Relaxed structures: P4mm PbTiO3(100) on Pm-3m BaSnO3(110)

3 cells of PbTiO3(100) on 2 of BaSnO3(110), with [001] along [001]; the film is strained by −0.2% and −0.2% in the plane and +0.4% along its normal. The learned potential PET-MAD placed the film on the substrate, for up to three pairs of terminations. DFT then relaxed up to 6 Å on each side of the interface, with the rest of the substrate held and the rest of the film rigid, and the same atoms of each slab alone.

The interface (14 Ba, 87 O, 15 Pb, 14 Sn and 15 Ti atoms), relaxed in r2SCAN+rVV10:
145
Lattice="4.1233 0 0 0 11.6624 0 0 0 53.76" pbc="T T F"
O 2.063 4.471 7.295
O 2.063 10.302 7.295
Ba 0.001 5.684 8.303
Ba 0.001 11.515 8.303
O 0.001 2.621 8.447
O 0.001 8.452 8.447
Sn 2.063 2.974 8.544
Sn 2.063 8.805 8.544
O 2.062 1.304 9.742
O 2.062 7.136 9.742
O 2.058 4.23 10.115
O 2.058 10.061 10.115
O 4.123 0.017 11.374
Ba 4.121 2.889 11.425
Sn 2.061 5.826 11.378
O 4.123 5.848 11.374
Ba 4.121 8.72 11.425
Sn 2.061 11.657 11.378
O 2.062 1.458 12.847
O 2.062 4.373 12.847
O 2.062 7.289 12.847
O 2.062 10.205 12.847
Ba 0 0 14.305
O 0 2.916 14.305
Sn 2.062 2.916 14.305
Ba 0 5.831 14.305
O 0 8.747 14.305
Sn 2.062 8.747 14.305
O 2.062 1.458 15.762
O 2.062 4.373 15.762
O 2.062 7.289 15.762
O 2.062 10.205 15.762
O 0 0 17.22
Sn 2.062 0 17.22
Ba 0 2.916 17.22
O 0 5.831 17.22
Sn 2.062 5.831 17.22
Ba 0 8.747 17.22
O 2.062 1.458 18.678
O 2.062 4.373 18.678
O 2.062 7.289 18.678
O 2.062 10.205 18.678
Ba 0 0 20.136
O 0 2.916 20.136
Sn 2.062 2.916 20.136
Ba 0 5.831 20.136
O 0 8.747 20.136
Sn 2.062 8.747 20.136
O 2.062 1.458 21.594
O 2.062 4.373 21.594
O 2.062 7.289 21.594
O 2.062 10.205 21.594
O 4.122 0.018 23.042
Ba 0.001 2.938 22.994
Sn 2.06 11.643 23.041
O 0.001 5.828 23.05
Sn 2.062 5.852 23.064
Ba 0.001 8.721 23.075
O 2.066 4.332 24.425
O 2.065 7.283 24.526
O 2.063 10.221 24.512
O 2.059 1.321 24.617
O 0.001 2.743 25.826
Sn 2.067 2.902 25.823
O 0.004 8.803 25.861
Sn 2.065 8.793 25.977
Ba 4.103 11.61 26.001
Ba 4.107 5.854 26.16
O 2.052 4.246 27.253
O 2.081 7.285 27.299
O 2.087 10.343 27.424
O 2.072 1.596 28.204
Ti 1.878 11.502 28.843
Ti 1.819 3.424 28.927
O 0.085 11.459 28.926
O 0.052 3.426 29.136
Ti 1.838 7.092 29.102
O 0.031 7.279 29.185
O 2.015 5.355 29.478
O 2.161 11.265 30.761
Pb 3.934 1.522 30.91
O 2.142 3.188 30.902
Pb 3.944 5.278 30.869
O 2.128 7.754 30.89
Pb 3.948 9.29 30.902
O 2.158 5.431 32.747
O 0.113 3.436 32.84
Ti 1.905 3.46 32.815
O 0.12 7.421 32.791
Ti 1.906 7.399 32.812
O 0.131 11.231 32.79
Ti 1.918 11.258 32.82
O 2.211 1.497 32.889
O 2.239 9.348 32.885
Pb 3.812 1.617 34.769
O 2.216 3.452 34.77
Pb 3.812 5.505 34.769
O 2.216 7.34 34.77
Pb 3.812 9.392 34.769
O 2.216 11.227 34.77
O 2.218 1.523 36.725
O 0.127 3.425 36.728
Ti 1.9 3.53 36.725
O 2.218 5.41 36.725
O 0.127 7.312 36.728
Ti 1.9 7.418 36.725
O 2.218 9.297 36.725
O 0.127 11.199 36.728
Ti 1.9 11.305 36.725
Pb 3.812 1.617 38.681
O 2.216 3.452 38.683
Pb 3.812 5.505 38.681
O 2.216 7.34 38.683
Pb 3.812 9.392 38.681
O 2.216 11.227 38.683
O 2.218 1.523 40.637
O 0.127 3.425 40.64
Ti 1.9 3.53 40.637
O 2.218 5.41 40.637
O 0.127 7.312 40.64
Ti 1.9 7.418 40.637
O 2.218 9.297 40.637
O 0.127 11.199 40.64
Ti 1.9 11.305 40.637
Pb 3.794 1.579 42.551
O 2.225 3.463 42.575
Pb 3.794 5.467 42.551
O 2.225 7.351 42.575
Pb 3.794 9.354 42.551
O 2.225 11.238 42.575
O 2.249 1.531 44.55
O 2.249 5.419 44.55
O 2.249 9.306 44.55
O 0.113 3.465 44.574
Ti 1.888 3.482 44.582
O 0.113 7.352 44.574
Ti 1.888 7.369 44.582
O 0.113 11.24 44.574
Ti 1.888 11.257 44.582
Pb 3.634 1.548 46.421
O 2.25 3.479 46.434
Pb 3.634 5.435 46.421
O 2.25 7.366 46.434
Pb 3.634 9.323 46.421
O 2.25 11.254 46.434

The strained slab of P4mm PbTiO3(100) alone (45 O, 15 Pb and 15 Ti atoms), relaxed in r2SCAN+rVV10:
75
Lattice="4.1233 0 0 0 11.6624 0 0 0 30.72" pbc="T T F"
O 2.197 1.54 6.585
O 2.197 5.427 6.585
O 2.197 9.315 6.585
O 0.152 3.485 6.69
O 0.152 7.373 6.69
O 0.152 11.259 6.691
Ti 1.921 3.496 6.764
Ti 1.921 7.383 6.764
Ti 1.921 11.27 6.764
Pb 3.895 1.558 8.43
Pb 3.895 5.445 8.43
Pb 3.895 9.333 8.43
O 2.184 3.482 8.574
O 2.184 7.369 8.574
O 2.184 11.256 8.574
O 2.212 1.54 10.536
O 0.132 3.483 10.538
O 2.212 5.428 10.536
O 0.132 7.37 10.538
O 2.212 9.315 10.536
O 0.132 11.258 10.538
Ti 1.902 3.515 10.567
Ti 1.902 7.402 10.567
Ti 1.902 11.29 10.567
Pb 3.817 1.623 12.481
O 2.221 3.458 12.483
Pb 3.817 5.51 12.481
O 2.221 7.345 12.483
Pb 3.817 9.398 12.481
O 2.221 11.233 12.483
O 2.223 1.528 14.438
O 0.131 3.43 14.44
Ti 1.905 3.535 14.437
O 2.223 5.415 14.438
O 0.131 7.317 14.44
Ti 1.905 7.423 14.437
O 2.223 9.303 14.438
O 0.131 11.205 14.44
Ti 1.905 11.31 14.437
Pb 3.817 1.623 16.393
O 2.221 3.458 16.395
Pb 3.817 5.51 16.393
O 2.221 7.345 16.395
Pb 3.817 9.398 16.393
O 2.221 11.233 16.395
O 2.223 1.528 18.35
Ti 1.905 3.535 18.349
O 2.223 5.415 18.35
Ti 1.905 7.423 18.349
O 2.223 9.303 18.35
Ti 1.905 11.31 18.349
O 0.131 3.43 18.352
O 0.131 7.317 18.352
O 0.131 11.205 18.352
Pb 3.799 1.585 20.264
O 2.23 3.469 20.287
Pb 3.799 5.472 20.264
O 2.23 7.356 20.287
Pb 3.799 9.359 20.264
O 2.23 11.244 20.287
O 2.253 1.537 22.262
O 0.118 3.47 22.286
Ti 1.892 3.487 22.294
O 2.253 5.424 22.262
O 0.118 7.358 22.286
Ti 1.892 7.375 22.294
O 2.253 9.312 22.262
O 0.118 11.245 22.286
Ti 1.892 11.262 22.294
Pb 3.639 1.553 24.134
O 2.255 3.484 24.146
Pb 3.639 5.441 24.134
O 2.255 7.372 24.146
Pb 3.639 9.328 24.134
O 2.255 11.259 24.146

The interface (14 Ba, 87 O, 15 Pb, 14 Sn and 15 Ti atoms), relaxed in r2SCAN+rVV10:
145
Lattice="4.1233 0 0 0 11.6624 0 0 0 53.76" pbc="T T F"
O 2.063 4.471 6.98
O 2.063 10.302 6.98
Ba 0.001 5.684 7.989
Ba 0.001 11.515 7.989
O 0.001 2.621 8.132
O 0.001 8.452 8.132
Sn 2.063 2.974 8.23
Sn 2.063 8.805 8.23
O 2.062 1.304 9.428
O 2.062 7.136 9.428
O 2.058 4.23 9.801
O 2.058 10.061 9.801
O 4.123 0.017 11.06
Ba 4.121 2.889 11.11
Sn 2.061 5.826 11.064
O 4.123 5.848 11.06
Ba 4.121 8.72 11.11
Sn 2.061 11.657 11.064
O 2.062 1.458 12.533
O 2.062 4.373 12.533
O 2.062 7.289 12.533
O 2.062 10.205 12.533
Ba 0 0 13.99
O 0 2.916 13.99
Sn 2.062 2.916 13.99
Ba 0 5.831 13.99
O 0 8.747 13.99
Sn 2.062 8.747 13.99
O 2.062 1.458 15.448
O 2.062 4.373 15.448
O 2.062 7.289 15.448
O 2.062 10.205 15.448
O 0 0 16.906
Sn 2.062 0 16.906
Ba 0 2.916 16.906
O 0 5.831 16.906
Sn 2.062 5.831 16.906
Ba 0 8.747 16.906
O 2.062 1.458 18.364
O 2.062 4.373 18.364
O 2.062 7.289 18.364
O 2.062 10.205 18.364
Ba 0 0 19.822
O 0 2.916 19.822
Sn 2.062 2.916 19.822
Ba 0 5.831 19.822
O 0 8.747 19.822
Sn 2.062 8.747 19.822
O 2.062 1.458 21.279
O 2.062 4.373 21.279
O 2.062 7.289 21.279
O 2.062 10.205 21.279
O 0.004 0.027 22.739
Ba 0.005 2.916 22.662
O 0.003 5.865 22.71
Ba 0.002 8.72 22.705
Sn 2.065 5.841 22.771
Sn 2.066 11.65 22.753
O 2.066 4.224 23.978
O 2.064 10.05 24.004
O 2.075 1.265 24.407
O 2.064 7.097 24.449
Sn 2.08 2.963 25.491
O 0.019 2.714 25.623
Sn 2.064 8.804 25.565
O 0.002 8.521 25.677
Ba 0.008 11.628 25.948
Ba 0.024 5.728 26.145
O 2.095 4.361 26.848
O 2.061 10.311 26.819
O 0.358 0.919 29.036
Pb 1.978 3.349 29.11
O 0.388 5.07 29.095
O 0.424 8.903 29.216
Pb 1.988 10.783 29.208
Pb 1.874 7.115 29.292
Ti 0.081 1.136 30.868
O 2.399 5.012 30.941
O 2.416 1.116 31.018
O 0.377 3.068 30.958
Ti 0.077 5.018 31.01
O 0.436 6.938 31.043
O 2.401 8.79 31.048
Ti 0.081 8.948 31.084
O 0.357 10.827 31.146
O 0.411 1.14 33.009
Pb 1.956 3.045 32.991
O 0.384 4.984 32.977
O 0.407 8.832 33.027
Pb 1.988 10.976 33.017
Pb 2 6.995 33.066
O 2.431 1.063 34.945
Ti 0.081 1.169 34.942
O 0.399 3.049 34.942
O 2.431 4.951 34.945
Ti 0.081 5.056 34.942
O 0.399 6.936 34.942
O 2.431 8.838 34.945
Ti 0.081 8.944 34.942
O 0.399 10.824 34.942
O 0.397 1.091 36.9
Pb 1.993 3.144 36.898
O 0.397 4.979 36.9
Pb 1.993 7.031 36.898
O 0.397 8.866 36.9
Pb 1.993 10.918 36.898
O 2.431 1.063 38.857
Ti 0.081 1.169 38.854
O 0.399 3.049 38.854
O 2.431 4.951 38.857
Ti 0.081 5.056 38.854
O 0.399 6.936 38.854
O 2.431 8.838 38.857
Ti 0.081 8.944 38.854
O 0.399 10.824 38.854
O 0.397 1.091 40.812
Pb 1.993 3.144 40.81
O 0.397 4.979 40.812
Pb 1.993 7.031 40.81
O 0.397 8.866 40.812
Pb 1.993 10.918 40.81
Ti 0.079 1.149 42.728
Ti 0.079 5.036 42.728
Ti 0.079 8.924 42.728
O 2.436 1.113 42.752
O 0.396 3.058 42.752
O 2.436 5 42.752
O 0.396 6.946 42.752
O 2.436 8.887 42.752
O 0.396 10.833 42.752
O 0.361 1.113 44.716
O 0.361 5 44.716
O 0.361 8.887 44.716
Pb 2.066 3.083 44.86
Pb 2.066 6.971 44.86
Pb 2.066 10.858 44.86
Ti 0.093 1.134 46.528
Ti 0.093 5.022 46.528
Ti 0.093 8.909 46.528
O 2.445 1.117 46.607
O 2.445 5.005 46.607
O 2.445 8.892 46.607
O 0.363 3.058 46.719
O 0.363 6.946 46.719
O 0.363 10.833 46.719

The strained slab of P4mm PbTiO3(100) alone (45 O, 15 Pb and 15 Ti atoms), relaxed in r2SCAN+rVV10:
75
Lattice="4.1233 0 0 0 11.6624 0 0 0 30.72" pbc="T T F"
O 0.46 1.132 6.574
Pb 1.853 3.093 6.587
O 0.46 5.019 6.574
Pb 1.853 6.981 6.587
O 0.46 8.907 6.574
Pb 1.853 10.869 6.587
Ti 0.111 1.141 8.425
O 2.45 1.121 8.43
Ti 0.111 5.028 8.425
O 2.45 5.009 8.43
Ti 0.111 8.915 8.425
O 2.45 8.897 8.43
O 0.469 3.076 8.461
O 0.469 6.963 8.46
O 0.469 10.851 8.461
O 0.442 1.12 10.431
O 0.442 5.008 10.431
O 0.443 8.895 10.431
Pb 2.019 3.122 10.455
Pb 2.019 7.009 10.455
Pb 2.019 10.897 10.455
O 2.469 1.08 12.371
Ti 0.119 1.186 12.368
O 0.437 3.066 12.368
O 2.469 4.968 12.371
Ti 0.119 5.073 12.368
O 0.437 6.953 12.368
O 2.469 8.855 12.371
Ti 0.119 8.961 12.368
O 0.437 10.841 12.368
O 0.435 1.108 14.326
Pb 2.031 3.16 14.324
O 0.435 4.995 14.326
Pb 2.031 7.048 14.324
O 0.435 8.883 14.326
Pb 2.031 10.935 14.324
O 2.469 1.08 16.283
Ti 0.119 1.186 16.28
O 0.437 3.066 16.28
O 2.469 4.968 16.283
Ti 0.119 5.073 16.28
O 0.437 6.953 16.28
O 2.469 8.855 16.283
Ti 0.119 8.961 16.28
O 0.437 10.841 16.28
O 0.435 1.108 18.238
Pb 2.031 3.16 18.236
O 0.435 4.995 18.238
Pb 2.031 7.048 18.236
O 0.435 8.883 18.238
Pb 2.031 10.935 18.236
O 2.474 1.129 20.179
Ti 0.117 1.165 20.154
O 0.434 3.075 20.178
O 2.474 5.017 20.179
Ti 0.117 5.053 20.154
O 0.434 6.963 20.178
Ti 0.117 8.94 20.154
O 2.474 8.904 20.179
O 0.434 10.85 20.178
O 0.4 1.129 22.142
O 0.4 5.017 22.142
O 0.4 8.904 22.142
Pb 2.104 3.1 22.286
Pb 2.104 6.987 22.286
Pb 2.104 10.875 22.286
O 2.483 1.134 24.033
Ti 0.131 1.151 23.954
Ti 0.131 5.038 23.954
O 2.483 5.021 24.033
Ti 0.131 8.926 23.954
O 2.483 8.909 24.033
O 0.401 3.075 24.145
O 0.401 6.963 24.145
O 0.401 10.85 24.145
